Relaxed surfaces of BaAs8La9SeS (Cm)

Miller indices refer to the conventional cell with roughly a = 22.7 Å, b = 4.4 Å, c = 12.4 Å, beta = 105.8°. A slab's termination, or an adsorbate's site, needn't be the most stable one. Unless it was free, the lattice is the bulk crystal's, which may come from another functional.

A (010) slab with As14Ba2La16S4 beyond the crystal's formula (As38Ba5La43S7Se3), relaxed in r2SCAN+rVV10:
96
Lattice="12.398 0 0 6.1914 21.8759 0 0 0 28.8815" pbc="T T F"
S 15.833 13.473 8.022
La 6.04 13.272 8.138
Ba 15.297 11.024 9.771
As 6.279 11.09 9.94
As 6.196 2.101 10.148
As 12.464 6.519 10.114
As 6.192 6.617 10.095
As 6.285 15.346 10.059
S 12.382 2.209 10.194
La 3.101 6.477 10.202
La 9.299 6.583 10.23
As 12.139 10.927 10.196
La 15.385 15.304 10.159
As 12.384 15.411 10.211
La 3.162 2.094 10.299
La 9.248 2.104 10.296
La 9.306 10.926 10.3
La 9.416 15.401 10.338
As 3.093 4.352 12.212
La 6.206 4.42 12.182
As 9.307 4.373 12.184
La 12.394 4.364 12.175
Se 3.093 8.656 12.157
La 6.202 8.73 12.199
As 9.263 8.705 12.246
La 12.357 8.72 12.209
La 12.374 13.079 12.207
S 15.481 13.232 12.163
Ba 6.198 21.851 12.195
As 3.199 0.069 12.289
As 9.216 0.077 12.301
La 6.201 13.074 12.257
As 9.276 13.139 12.252
La 6.196 17.294 12.324
As 15.553 17.434 12.282
As 9.284 17.491 12.286
La 6.209 0.145 12.365
La 12.434 17.405 12.355
La 3.089 2.198 14.441
La 9.319 2.224 14.441
S 12.405 2.249 14.441
As 6.207 2.268 14.441
La 3.084 6.492 14.441
As 12.398 6.511 14.441
As 6.157 6.588 14.441
La 9.295 6.556 14.441
As 6.257 10.942 14.441
La 9.291 10.916 14.441
As 12.313 10.929 14.441
Ba 15.468 10.983 14.441
As 6.179 15.249 14.441
La 9.322 15.286 14.441
As 12.419 15.288 14.441
La 15.479 15.296 14.441
Se 6.21 19.505 14.441
La 9.363 19.676 14.441
As 12.411 19.685 14.441
La 15.464 19.659 14.441
La 6.209 0.145 16.517
La 12.434 17.405 16.527
As 3.199 0.069 16.593
As 9.216 0.077 16.58
As 9.263 8.705 16.635
La 6.201 13.074 16.624
As 9.276 13.139 16.63
La 6.196 17.294 16.557
As 15.553 17.434 16.599
As 9.284 17.491 16.596
As 3.093 4.352 16.669
La 6.206 4.42 16.699
As 9.307 4.373 16.698
La 12.394 4.364 16.707
Se 3.093 8.656 16.724
La 6.202 8.73 16.682
La 12.357 8.72 16.673
La 12.374 13.079 16.674
S 15.481 13.232 16.718
Ba 6.198 21.851 16.686
La 9.416 15.401 18.544
La 3.162 2.094 18.582
La 9.248 2.104 18.585
La 9.306 10.926 18.581
As 6.196 2.101 18.733
S 12.382 2.209 18.687
La 3.101 6.477 18.679
La 9.299 6.583 18.651
As 12.139 10.927 18.685
La 15.385 15.304 18.722
As 12.384 15.411 18.67
As 12.464 6.519 18.767
As 6.192 6.617 18.786
As 6.285 15.346 18.823
As 6.279 11.09 18.941
Ba 15.297 11.024 19.111
La 6.04 13.272 20.743
S 15.833 13.473 20.859

A (010) slab with Ba2La2S4 beyond the crystal's formula (As40Ba7La47S9Se5), relaxed in r2SCAN+rVV10:
108
Lattice="12.398 0 0 6.1914 21.8759 0 0 0 33.242" pbc="T T F"
S 13.345 13.58 9.731
Ba 15.341 11.278 10.068
S 12.422 2.529 10.248
La 15.513 15.11 10.36
Ba 0.067 0.114 11.769
Se 3.121 8.813 12.007
As 15.503 17.318 12.14
La 12.41 4.233 12.152
As 9.345 8.757 12.318
La 12.194 13.168 12.291
As 9.293 17.46 12.324
La 6.257 0.005 12.42
La 6.235 4.343 12.427
As 3.257 4.409 12.354
As 9.17 4.363 12.385
La 6.419 8.758 12.422
La 12.267 8.769 12.438
La 6.427 13.129 12.375
As 9.302 13.141 12.352
S 15.734 13.243 12.372
La 6.376 17.34 12.377
La 12.292 17.474 12.41
As 15.355 21.779 12.38
As 9.571 21.851 12.387
La 9.358 2.145 14.346
La 3.124 2.176 14.344
La 3.115 6.487 14.337
Se 6.223 19.52 14.325
S 12.441 2.341 14.394
La 9.351 6.499 14.402
As 6.22 6.618 14.396
As 12.448 6.644 14.402
As 6.299 10.924 14.396
La 9.335 10.933 14.447
Ba 3.138 10.97 14.445
As 12.369 10.959 14.385
As 6.222 15.271 14.441
As 12.451 15.298 14.402
As 12.432 19.602 14.394
La 9.34 19.727 14.388
La 15.506 19.695 14.372
As 6.242 2.195 14.462
La 9.339 15.313 14.456
La 15.534 15.333 14.488
La 6.229 0 16.621
Ba 0.03 0.063 16.621
La 6.244 4.349 16.621
As 9.397 4.333 16.621
As 3.117 4.421 16.621
La 12.44 4.38 16.621
Se 3.14 8.623 16.621
La 6.298 8.734 16.621
As 9.311 8.729 16.621
La 12.367 8.757 16.621
La 6.275 13.099 16.621
As 9.341 13.125 16.621
La 12.395 13.133 16.621
S 15.531 13.27 16.621
La 6.254 17.433 16.621
As 9.323 17.507 16.621
La 12.414 17.503 16.621
As 15.553 17.467 16.621
As 15.432 21.784 16.621
As 9.397 21.872 16.621
As 6.242 2.195 18.78
S 12.441 2.341 18.848
La 9.351 6.499 18.84
As 6.22 6.618 18.846
As 12.448 6.644 18.84
As 6.299 10.924 18.846
La 9.335 10.933 18.794
Ba 3.138 10.97 18.797
As 6.222 15.271 18.801
La 9.339 15.313 18.786
As 12.451 15.298 18.84
La 15.534 15.333 18.754
As 12.432 19.602 18.847
La 9.358 2.145 18.896
La 3.124 2.176 18.898
La 3.115 6.487 18.905
As 12.369 10.959 18.857
Se 6.223 19.52 18.917
La 9.34 19.727 18.854
La 15.506 19.695 18.87
La 6.257 0.005 20.821
La 6.235 4.343 20.815
La 6.419 8.758 20.82
La 12.267 8.769 20.804
La 12.292 17.474 20.832
As 3.257 4.409 20.888
As 9.17 4.363 20.857
As 9.345 8.757 20.924
La 6.427 13.129 20.867
As 9.302 13.141 20.89
S 15.734 13.243 20.87
La 6.376 17.34 20.865
As 9.293 17.46 20.918
As 15.355 21.779 20.862
As 9.571 21.851 20.855
La 12.194 13.168 20.951
La 12.41 4.233 21.09
As 15.503 17.318 21.102
Se 3.121 8.813 21.235
Ba 0.067 0.114 21.472
La 15.513 15.11 22.882
S 12.422 2.529 22.994
Ba 15.341 11.278 23.174
S 13.345 13.58 23.511

A (010) slab with As2Ba2La2S4 beyond the crystal's formula (As42Ba7La47S9Se5), relaxed in r2SCAN+rVV10:
110
Lattice="12.398 0 0 6.1914 21.8759 0 0 0 33.242" pbc="T T F"
S 13.433 13.228 9.692
Ba 3.3 11.432 10.019
As 5.792 14.997 10.15
S 12.436 2.522 10.252
La 15.42 15.234 10.37
Ba 0.043 0.09 11.756
Se 3.142 8.891 11.93
La 12.408 4.223 12.15
La 6.362 17.207 12.117
As 15.376 17.396 12.239
As 3.266 4.421 12.349
As 9.359 8.746 12.308
La 6.468 13.233 12.331
La 12.297 13.154 12.287
As 9.33 17.454 12.333
La 6.232 0.01 12.416
La 6.24 4.33 12.417
As 9.175 4.375 12.378
La 6.44 8.71 12.433
La 12.285 8.764 12.419
As 9.416 13.135 12.404
S 15.652 13.269 12.444
La 12.286 17.531 12.439
As 15.323 21.818 12.367
As 9.544 21.867 12.382
La 9.351 2.147 14.347
La 3.111 2.173 14.346
La 3.123 6.485 14.337
Se 6.192 19.482 14.266
S 12.432 2.342 14.407
La 9.368 6.494 14.402
As 6.229 6.6 14.407
As 12.462 6.647 14.386
As 6.323 10.879 14.388
La 9.354 10.939 14.43
As 12.397 10.931 14.387
Ba 3.169 10.971 14.432
La 9.361 15.335 14.44
As 12.465 15.306 14.421
As 12.405 19.647 14.424
La 9.29 19.72 14.362
La 15.507 19.717 14.353
As 6.23 2.204 14.454
As 6.241 15.294 14.461
La 15.543 15.38 14.482
Ba 0.014 0.023 16.621
As 3.188 0.012 16.621
La 6.209 0.005 16.621
La 6.245 4.329 16.621
As 9.391 4.344 16.621
As 3.111 4.439 16.621
La 12.439 4.363 16.621
Se 3.164 8.621 16.621
La 6.325 8.713 16.621
As 9.347 8.725 16.621
La 12.379 8.741 16.621
La 6.309 13.115 16.621
As 9.342 13.119 16.621
La 12.405 13.145 16.621
S 15.531 13.278 16.621
La 6.259 17.487 16.621
As 9.324 17.527 16.621
La 12.405 17.541 16.621
As 15.554 17.504 16.621
As 15.418 21.82 16.621
As 6.23 2.204 18.788
S 12.432 2.342 18.835
La 9.368 6.494 18.84
As 6.229 6.6 18.835
La 9.354 10.939 18.812
Ba 3.169 10.971 18.81
As 6.241 15.294 18.781
La 9.361 15.335 18.802
As 12.465 15.306 18.821
La 15.543 15.38 18.76
As 12.405 19.647 18.818
La 9.351 2.147 18.895
La 3.111 2.173 18.896
La 3.123 6.485 18.905
As 12.462 6.647 18.856
As 6.323 10.879 18.854
As 12.397 10.931 18.855
La 9.29 19.72 18.88
La 15.507 19.717 18.889
Se 6.192 19.482 18.976
La 6.232 0.01 20.826
La 6.24 4.33 20.825
La 6.44 8.71 20.809
La 12.285 8.764 20.823
As 9.416 13.135 20.838
S 15.652 13.269 20.798
La 12.286 17.531 20.803
As 3.266 4.421 20.893
As 9.175 4.375 20.864
As 9.359 8.746 20.934
La 6.468 13.233 20.911
As 9.33 17.454 20.909
As 15.323 21.818 20.875
As 9.544 21.867 20.86
La 12.297 13.154 20.955
As 15.376 17.396 21.003
La 12.408 4.223 21.092
La 6.362 17.207 21.125
Se 3.142 8.891 21.312
Ba 0.043 0.09 21.486
La 15.42 15.234 22.872
S 12.436 2.522 22.99
As 5.792 14.997 23.092
Ba 3.3 11.432 23.223
S 13.433 13.228 23.55

A (010) slab with Ba2La6S4 beyond the crystal's formula (As40Ba7La51S9Se5), relaxed in r2SCAN+rVV10:
112
Lattice="12.398 0 0 6.1914 21.8759 0 0 0 33.242" pbc="T T F"
S 13.328 13.352 9.685
Ba 15.437 11.249 10.096
S 12.102 2.462 10.171
La 9.499 2.258 10.31
La 15.286 15.113 10.395
La 15.397 19.623 10.396
Ba 0.342 0.004 11.907
Se 3.086 8.775 12.048
As 9.247 4.277 12.223
As 15.544 17.454 12.208
As 15.549 21.862 12.162
La 12.547 4.251 12.32
As 3.154 4.39 12.328
As 9.309 8.697 12.305
As 9.276 13.136 12.344
La 12.189 13.162 12.299
As 9.284 17.521 12.335
As 3.422 0.01 12.419
La 6.377 8.788 12.445
La 6.395 13.161 12.394
S 15.667 13.279 12.393
La 6.39 17.414 12.364
La 12.257 17.52 12.387
La 6.118 4.342 12.492
La 12.25 8.756 12.459
La 12.413 21.798 12.46
La 3.175 2.174 14.427
As 6.285 2.189 14.448
S 12.463 2.307 14.372
La 3.106 6.521 14.369
La 9.323 6.544 14.421
As 6.209 6.588 14.398
As 12.421 6.555 14.385
As 6.278 10.941 14.409
La 9.315 10.943 14.447
As 12.345 10.935 14.393
As 6.213 15.305 14.433
La 9.337 15.316 14.447
As 12.446 15.302 14.395
Se 6.244 19.595 14.35
La 9.373 19.698 14.435
La 9.352 2.18 14.486
Ba 3.112 10.995 14.462
La 15.529 15.343 14.503
As 12.475 19.631 14.452
La 15.519 19.661 14.479
As 3.234 0.024 16.621
Ba 0.076 0.052 16.621
As 9.377 4.345 16.621
As 3.122 4.421 16.621
La 6.238 4.376 16.621
La 12.452 4.397 16.621
Se 3.113 8.617 16.621
As 9.313 8.695 16.621
La 12.349 8.744 16.621
La 6.273 8.753 16.621
La 6.253 13.138 16.621
As 9.323 13.123 16.621
La 12.391 13.148 16.621
S 15.517 13.287 16.621
La 6.255 17.441 16.621
As 9.322 17.515 16.621
La 12.422 17.465 16.621
As 15.556 17.517 16.621
La 12.448 21.851 16.621
As 15.485 21.853 16.621
La 15.529 15.343 18.739
La 3.175 2.174 18.815
As 6.285 2.189 18.794
La 9.352 2.18 18.756
La 9.323 6.544 18.821
As 6.209 6.588 18.844
As 6.278 10.941 18.833
La 9.315 10.943 18.795
As 12.345 10.935 18.849
Ba 3.112 10.995 18.78
As 6.213 15.305 18.808
La 9.337 15.316 18.795
As 12.446 15.302 18.847
As 12.475 19.631 18.79
La 9.373 19.698 18.807
La 15.519 19.661 18.763
S 12.463 2.307 18.87
La 3.106 6.521 18.873
As 12.421 6.555 18.857
Se 6.244 19.595 18.892
La 6.118 4.342 20.75
As 3.422 0.01 20.823
La 6.377 8.788 20.797
La 12.25 8.756 20.783
La 6.395 13.161 20.848
S 15.667 13.279 20.849
La 12.413 21.798 20.782
La 12.547 4.251 20.922
As 3.154 4.39 20.914
As 9.309 8.697 20.937
As 9.276 13.136 20.898
La 12.189 13.162 20.943
La 6.39 17.414 20.878
As 9.284 17.521 20.907
La 12.257 17.52 20.855
As 9.247 4.277 21.019
As 15.544 17.454 21.034
As 15.549 21.862 21.08
Se 3.086 8.775 21.194
Ba 0.342 0.004 21.335
La 15.286 15.113 22.847
La 15.397 19.623 22.846
La 9.499 2.258 22.932
S 12.102 2.462 23.071
Ba 15.437 11.249 23.146
S 13.328 13.352 23.557

A (010) slab with As4La4S4 beyond the crystal's formula (As44Ba5La49S9Se5), relaxed in r2SCAN+rVV10:
112
Lattice="12.398 0 0 6.1914 21.8759 0 0 0 33.242" pbc="T T F"
S 5.326 13.499 9.463
S 12.04 2.447 10.188
As 6.155 15.447 10.17
La 9.421 2.248 10.296
La 15.52 15.216 10.31
As 12.645 15.282 10.269
Ba 6.381 21.858 11.909
As 9.179 0.116 12.152
As 9.122 4.289 12.21
Se 3.028 8.662 12.201
La 6.255 13.227 12.167
La 12.201 13.284 12.223
La 12.245 17.35 12.195
La 12.479 4.248 12.283
As 3.061 4.371 12.345
As 9.236 8.653 12.299
La 6.224 17.314 12.277
As 15.501 17.48 12.296
As 3.331 0.055 12.384
La 12.231 8.744 12.43
La 6.23 8.754 12.41
As 9.226 13.105 12.397
S 15.404 13.351 12.419
As 9.204 17.52 12.405
La 6.018 4.34 12.47
La 12.34 21.84 12.483
Se 6.139 19.615 14.348
La 15.441 19.648 14.323
La 3.069 2.155 14.426
S 12.366 2.323 14.372
La 3.019 6.533 14.365
La 9.237 6.543 14.396
As 12.325 6.534 14.38
As 6.125 6.568 14.396
As 6.195 10.87 14.384
La 9.234 10.946 14.381
As 12.268 10.859 14.402
Ba 15.427 11.028 14.356
La 9.239 15.304 14.401
La 15.426 15.374 14.447
La 9.287 19.674 14.381
As 12.393 19.669 14.406
As 6.179 2.211 14.461
La 9.263 2.162 14.454
As 6.124 15.275 14.478
As 12.346 15.298 14.472
As 3.142 0.037 16.621
As 9.193 0 16.621
Ba 12.375 0.017 16.621
As 9.294 4.34 16.621
As 3.032 4.412 16.621
La 6.133 4.371 16.621
La 12.368 4.384 16.621
Se 3.029 8.646 16.621
As 9.216 8.661 16.621
La 6.197 8.76 16.621
La 12.253 8.751 16.621
La 6.183 13.115 16.621
As 9.231 13.084 16.621
La 12.281 13.143 16.621
S 15.434 13.294 16.621
La 6.181 17.435 16.621
As 9.242 17.545 16.621
La 12.32 17.493 16.621
As 15.469 17.587 16.621
La 12.352 21.812 16.621
La 3.069 2.155 18.816
As 6.179 2.211 18.781
La 9.263 2.162 18.788
La 9.237 6.543 18.846
As 6.125 6.568 18.846
As 12.268 10.859 18.84
As 6.124 15.275 18.764
La 9.239 15.304 18.841
As 12.346 15.298 18.77
La 15.426 15.374 18.795
As 12.393 19.669 18.836
S 12.366 2.323 18.87
La 3.019 6.533 18.877
As 12.325 6.534 18.862
As 6.195 10.87 18.858
La 9.234 10.946 18.861
Ba 15.427 11.028 18.886
Se 6.139 19.615 18.894
La 15.441 19.648 18.919
La 9.287 19.674 18.861
La 6.018 4.34 20.772
La 12.231 8.744 20.812
La 6.23 8.754 20.832
As 9.226 13.105 20.845
S 15.404 13.351 20.823
As 9.204 17.52 20.837
La 12.34 21.84 20.759
As 3.331 0.055 20.858
As 3.061 4.371 20.897
As 9.236 8.653 20.943
As 15.501 17.48 20.946
La 12.479 4.248 20.959
As 9.122 4.289 21.032
Se 3.028 8.662 21.041
La 12.201 13.284 21.019
La 6.224 17.314 20.965
La 12.245 17.35 21.047
As 9.179 0.116 21.09
La 6.255 13.227 21.075
Ba 6.381 21.858 21.333
La 9.421 2.248 22.946
La 15.52 15.216 22.932
As 12.645 15.282 22.973
S 12.04 2.447 23.054
As 6.155 15.447 23.072
S 5.326 13.499 23.779

A (010) slab with As4La4S4 beyond the crystal's formula (As44Ba5La49S9Se5), relaxed in r2SCAN+rVV10:
112
Lattice="12.398 0 0 6.1914 21.8759 0 0 0 33.242" pbc="T T F"
S 5.313 13.5 9.502
As 6.247 15.455 10.111
S 12.334 2.511 10.249
As 12.433 15.262 10.24
La 15.48 15.2 10.308
La 9.41 15.287 10.285
Ba 12.351 0.093 11.757
La 12.331 4.223 12.139
Se 3.033 8.684 12.184
La 6.178 13.202 12.231
As 9.258 13.194 12.247
As 9.237 17.394 12.218
As 9.255 8.777 12.304
La 6.143 17.344 12.339
La 12.386 17.414 12.304
As 15.504 17.375 12.261
La 6.147 -0.002 12.409
La 6.151 4.332 12.42
As 3.191 4.363 12.359
As 9.091 4.382 12.381
La 6.251 8.715 12.404
La 12.255 8.731 12.43
La 12.331 13.236 12.357
S 15.378 13.341 12.385
As 9.445 21.806 12.376
As 15.233 21.802 12.367
La 3.03 2.152 14.34
La 9.266 2.157 14.338
La 3.029 6.471 14.334
As 6.218 10.931 14.35
S 12.346 2.34 14.386
La 9.261 6.513 14.392
As 6.138 6.609 14.413
As 12.353 6.623 14.406
La 9.243 10.917 14.391
As 12.274 10.929 14.399
Ba 15.448 10.957 14.377
Se 6.146 19.555 14.366
As 12.346 19.624 14.395
La 9.273 19.718 14.372
La 15.425 19.728 14.372
As 6.147 2.19 14.453
As 6.136 15.264 14.454
La 9.254 15.315 14.478
As 12.359 15.302 14.474
La 15.442 15.359 14.505
La 6.151 -0.002 16.621
Ba 12.349 0.081 16.621
La 6.148 4.331 16.621
As 3.012 4.371 16.621
As 9.291 4.35 16.621
La 12.347 4.362 16.621
Se 3.064 8.639 16.621
La 6.21 8.729 16.621
La 12.278 8.721 16.621
As 9.225 8.773 16.621
La 6.181 13.083 16.621
As 9.243 13.111 16.621
La 12.31 13.114 16.621
S 15.455 13.254 16.621
La 6.161 17.474 16.621
As 9.227 17.486 16.621
As 15.462 17.499 16.621
La 12.34 17.555 16.621
As 9.322 21.825 16.621
As 15.36 21.823 16.621
La 15.442 15.359 18.737
As 6.147 2.19 18.789
As 6.138 6.609 18.829
As 12.353 6.623 18.836
As 12.274 10.929 18.843
As 6.136 15.264 18.788
La 9.254 15.315 18.763
As 12.359 15.302 18.768
As 12.346 19.624 18.847
La 3.03 2.152 18.902
La 9.266 2.157 18.904
S 12.346 2.34 18.856
La 3.029 6.471 18.908
La 9.261 6.513 18.85
As 6.218 10.931 18.892
La 9.243 10.917 18.851
Ba 15.448 10.957 18.865
Se 6.146 19.555 18.876
La 9.273 19.718 18.87
La 15.425 19.728 18.87
La 6.147 -0.002 20.833
La 6.151 4.332 20.822
La 6.251 8.715 20.838
La 12.255 8.731 20.811
As 3.191 4.363 20.883
As 9.091 4.382 20.861
As 9.255 8.777 20.938
La 12.331 13.236 20.885
S 15.378 13.341 20.857
La 6.143 17.344 20.903
La 12.386 17.414 20.938
As 9.445 21.806 20.866
As 15.233 21.802 20.875
La 6.178 13.202 21.011
As 9.258 13.194 20.995
As 9.237 17.394 21.024
As 15.504 17.375 20.981
La 12.331 4.223 21.103
Se 3.033 8.684 21.058
Ba 12.351 0.093 21.485
La 15.48 15.2 22.934
S 12.334 2.511 22.993
La 9.41 15.287 22.957
As 12.433 15.262 23.002
As 6.247 15.455 23.131
S 5.313 13.5 23.74

A (010) slab with La2S2 beyond the crystal's formula (As40Ba5La47S7Se5), relaxed in r2SCAN+rVV10:
104
Lattice="12.398 0 0 6.1914 21.8759 0 0 0 28.8815" pbc="T T F"
As 9.28 13.153 8.029
S 15.51 13.273 8.053
La 6.25 13.113 8.17
La 12.342 13.15 8.173
Ba 3.079 10.781 9.89
Se 6.191 19.564 9.993
As 6.302 2.385 10.113
As 11.947 6.572 10.141
As 6.287 10.935 10.096
As 12.31 11.038 10.097
As 6.171 15.225 10.087
As 12.417 15.238 10.112
As 12.403 19.661 10.096
S 12.529 2.363 10.189
La 9.312 11.059 10.183
La 15.481 15.143 10.182
La 9.306 15.201 10.18
La 9.396 19.67 10.239
La 9.292 2.243 10.297
La 3.141 2.319 10.276
La 9.275 6.548 10.316
La 15.412 19.665 10.26
Ba 0.023 0.048 12.195
As 3.197 0.013 12.167
As 9.25 0.003 12.206
La 12.443 4.447 12.17
Se 3.143 8.603 12.224
As 9.231 8.74 12.222
La 12.384 8.697 12.167
La 6.198 17.46 12.176
As 9.287 17.54 12.211
La 12.402 17.517 12.234
As 15.51 17.499 12.21
La 12.412 21.871 12.179
As 3.136 4.294 12.304
As 9.286 4.355 12.286
La 6.19 8.869 12.342
La 6.197 13.138 12.311
As 9.284 13.15 12.311
La 12.385 13.11 12.328
S 15.499 13.227 12.251
La 6.181 4.259 12.392
As 6.212 2.143 14.441
La 3.076 2.151 14.441
La 9.341 2.171 14.441
S 12.371 2.38 14.441
La 3.094 6.511 14.441
As 6.191 6.606 14.441
La 9.289 6.582 14.441
As 12.432 6.586 14.441
As 6.254 10.929 14.441
La 9.312 10.926 14.441
As 12.28 10.872 14.441
Ba 15.445 10.956 14.441
As 6.175 15.33 14.441
La 9.3 15.346 14.441
As 12.423 15.328 14.441
La 15.491 15.359 14.441
Se 6.21 19.551 14.441
La 9.366 19.683 14.441
As 12.408 19.715 14.441
La 15.45 19.684 14.441
La 6.181 4.259 16.49
La 6.19 8.869 16.539
As 3.136 4.294 16.578
As 9.286 4.355 16.595
La 6.197 13.138 16.57
As 9.284 13.15 16.57
La 12.385 13.11 16.553
S 15.499 13.227 16.63
La 12.402 17.517 16.648
Ba 0.023 0.048 16.687
As 3.197 0.013 16.715
As 9.25 0.003 16.675
La 12.443 4.447 16.711
Se 3.143 8.603 16.658
As 9.231 8.74 16.659
La 12.384 8.697 16.715
La 6.198 17.46 16.706
As 9.287 17.54 16.671
As 15.51 17.499 16.672
La 12.412 21.871 16.703
La 9.292 2.243 18.584
La 3.141 2.319 18.606
La 9.275 6.548 18.566
La 9.396 19.67 18.642
La 15.412 19.665 18.622
S 12.529 2.363 18.692
As 11.947 6.572 18.74
La 9.312 11.059 18.698
La 15.481 15.143 18.7
La 9.306 15.201 18.701
As 6.302 2.385 18.769
As 6.287 10.935 18.786
As 12.31 11.038 18.785
As 6.171 15.225 18.795
As 12.417 15.238 18.77
As 12.403 19.661 18.786
Se 6.191 19.564 18.888
Ba 3.079 10.781 18.991
La 6.25 13.113 20.711
La 12.342 13.15 20.709
S 15.51 13.273 20.829
As 9.28 13.153 20.853

A (010) slab with As16Ba2La22S4 beyond the crystal's formula (As40Ba5La49S7Se3), relaxed in r2SCAN+rVV10:
104
Lattice="12.398 0 0 6.1914 21.8759 0 0 0 28.8815" pbc="T T F"
As 9.279 13.183 8.027
S 15.518 13.344 8.039
La 6.254 13.156 8.189
La 12.332 13.173 8.185
Ba 15.48 10.978 9.988
As 6.189 2.35 10.084
As 6.282 10.955 10.081
As 12.303 11.021 10.084
As 6.172 15.298 10.1
As 12.416 15.275 10.112
S 12.386 2.279 10.168
As 12.414 6.525 10.167
La 9.308 11.081 10.185
La 9.311 15.209 10.206
La 15.476 15.181 10.209
As 12.396 19.689 10.162
La 3.117 2.199 10.292
La 9.263 2.218 10.301
La 2.845 6.395 10.28
La 9.539 6.539 10.303
La 9.58 19.697 10.268
La 15.21 19.688 10.284
Ba 12.392 0.023 12.219
As 9.303 4.378 12.247
Se 3.117 8.579 12.17
As 9.298 8.713 12.186
As 15.512 17.525 12.207
As 9.266 17.559 12.198
As 9.359 21.861 12.204
As 15.416 21.871 12.208
La 6.198 0.08 12.276
As 3.078 4.327 12.266
La 6.198 4.326 12.328
La 12.383 4.308 12.302
La 6.267 8.809 12.299
La 12.361 8.758 12.269
La 6.209 13.11 12.323
As 9.286 13.145 12.321
La 12.383 13.125 12.328
S 15.504 13.229 12.266
La 6.187 17.366 12.293
La 12.394 17.49 12.295
La 3.094 2.168 14.441
As 6.198 2.242 14.441
La 9.292 2.188 14.441
S 12.388 2.231 14.441
La 3.098 6.464 14.441
As 12.412 6.55 14.441
As 6.178 6.599 14.441
La 9.293 6.562 14.441
As 6.27 10.872 14.441
La 9.316 10.926 14.441
As 12.329 10.908 14.441
Ba 15.487 10.957 14.441
As 6.175 15.322 14.441
La 9.316 15.34 14.441
As 12.414 15.316 14.441
La 15.471 15.35 14.441
Se 6.19 19.543 14.441
La 9.351 19.694 14.441
As 12.391 19.724 14.441
La 15.432 19.686 14.441
La 6.198 0.08 16.606
As 3.078 4.327 16.616
La 6.198 4.326 16.553
La 12.383 4.308 16.579
As 9.303 4.378 16.634
La 6.267 8.809 16.583
La 12.361 8.758 16.612
La 6.209 13.11 16.559
As 9.286 13.145 16.561
La 12.383 13.125 16.554
S 15.504 13.229 16.615
La 6.187 17.366 16.589
La 12.394 17.49 16.586
Ba 12.392 0.023 16.662
Se 3.117 8.579 16.711
As 9.298 8.713 16.696
As 15.512 17.525 16.674
As 9.266 17.559 16.683
As 9.359 21.861 16.677
As 15.416 21.871 16.673
La 3.117 2.199 18.589
La 9.263 2.218 18.58
La 2.845 6.395 18.602
La 9.539 6.539 18.579
La 9.58 19.697 18.613
La 15.21 19.688 18.598
S 12.386 2.279 18.714
As 12.414 6.525 18.715
La 9.308 11.081 18.696
La 9.311 15.209 18.675
La 15.476 15.181 18.672
As 12.396 19.689 18.72
As 6.189 2.35 18.798
As 6.282 10.955 18.8
As 12.303 11.021 18.798
As 6.172 15.298 18.781
As 12.416 15.275 18.769
Ba 15.48 10.978 18.893
La 6.254 13.156 20.693
La 12.332 13.173 20.697
S 15.518 13.344 20.842
As 9.279 13.183 20.854

A (010) slab with As12Ba2La22S4 beyond the crystal's formula (As36Ba5La49S7Se3), relaxed in r2SCAN+rVV10:
100
Lattice="12.398 0 0 6.1914 21.8759 0 0 0 28.8815" pbc="T T F"
S 15.49 13.322 8.089
La 6.008 13.188 8.205
La 12.576 13.154 8.225
As 6.297 11.044 10.028
As 12.296 10.964 10.034
Ba 3.105 10.949 10.114
As 6.18 15.316 10.064
As 12.407 15.263 10.086
As 12.395 19.78 10.15
La 3.36 6.362 10.236
As 6.212 6.483 10.172
La 9.29 11.088 10.246
La 2.773 2.179 10.276
La 9.566 2.219 10.309
S 12.371 2.377 10.251
La 9.101 6.557 10.293
La 9.308 15.214 10.252
La 15.48 15.222 10.304
La 9.546 19.693 10.261
La 15.244 19.712 10.284
As 3.166 -0.002 12.19
As 9.221 0.034 12.2
As 3.09 4.294 12.236
As 9.318 4.376 12.229
Se 3.087 8.532 12.183
As 9.291 8.754 12.178
As 9.275 17.52 12.182
As 15.511 17.552 12.22
Ba 12.389 0 12.298
La 6.238 8.758 12.268
La 12.327 8.79 12.295
La 6.201 13.124 12.338
La 12.388 13.128 12.348
As 9.295 13.151 12.316
S 15.491 13.223 12.298
La 6.189 17.37 12.291
La 12.399 17.486 12.282
La 6.218 4.407 12.379
La 12.393 4.368 12.394
La 12.385 21.848 12.373
La 3.123 2.171 14.441
As 6.196 2.184 14.441
La 9.266 2.215 14.441
S 12.389 2.312 14.441
La 3.077 6.433 14.441
As 6.186 6.572 14.441
La 9.318 6.573 14.441
As 12.41 6.614 14.441
Ba 3.1 10.93 14.441
As 6.258 10.909 14.441
La 9.279 10.933 14.441
As 12.324 10.862 14.441
As 6.179 15.335 14.441
La 9.316 15.348 14.441
As 12.41 15.325 14.441
La 15.474 15.364 14.441
Se 6.2 19.531 14.441
La 9.333 19.659 14.441
As 12.391 19.697 14.441
La 15.454 19.682 14.441
La 6.218 4.407 16.503
La 12.393 4.368 16.487
La 6.201 13.124 16.543
La 12.388 13.128 16.533
La 12.385 21.848 16.509
Ba 12.389 0 16.584
As 3.09 4.294 16.645
La 6.238 8.758 16.613
La 12.327 8.79 16.587
As 9.295 13.151 16.566
S 15.491 13.223 16.583
La 6.189 17.37 16.59
La 12.399 17.486 16.599
As 3.166 -0.002 16.692
As 9.221 0.034 16.682
As 9.318 4.376 16.652
Se 3.087 8.532 16.699
As 9.291 8.754 16.703
As 9.275 17.52 16.7
As 15.511 17.552 16.661
La 2.773 2.179 18.605
La 9.566 2.219 18.572
S 12.371 2.377 18.631
La 3.36 6.362 18.645
La 9.101 6.557 18.588
La 9.29 11.088 18.635
La 9.308 15.214 18.629
La 15.48 15.222 18.577
La 9.546 19.693 18.62
La 15.244 19.712 18.597
As 6.212 6.483 18.71
As 12.395 19.78 18.732
Ba 3.105 10.949 18.767
As 12.296 10.964 18.848
As 6.18 15.316 18.818
As 12.407 15.263 18.795
As 6.297 11.044 18.853
La 6.008 13.188 20.677
La 12.576 13.154 20.656
S 15.49 13.322 20.792
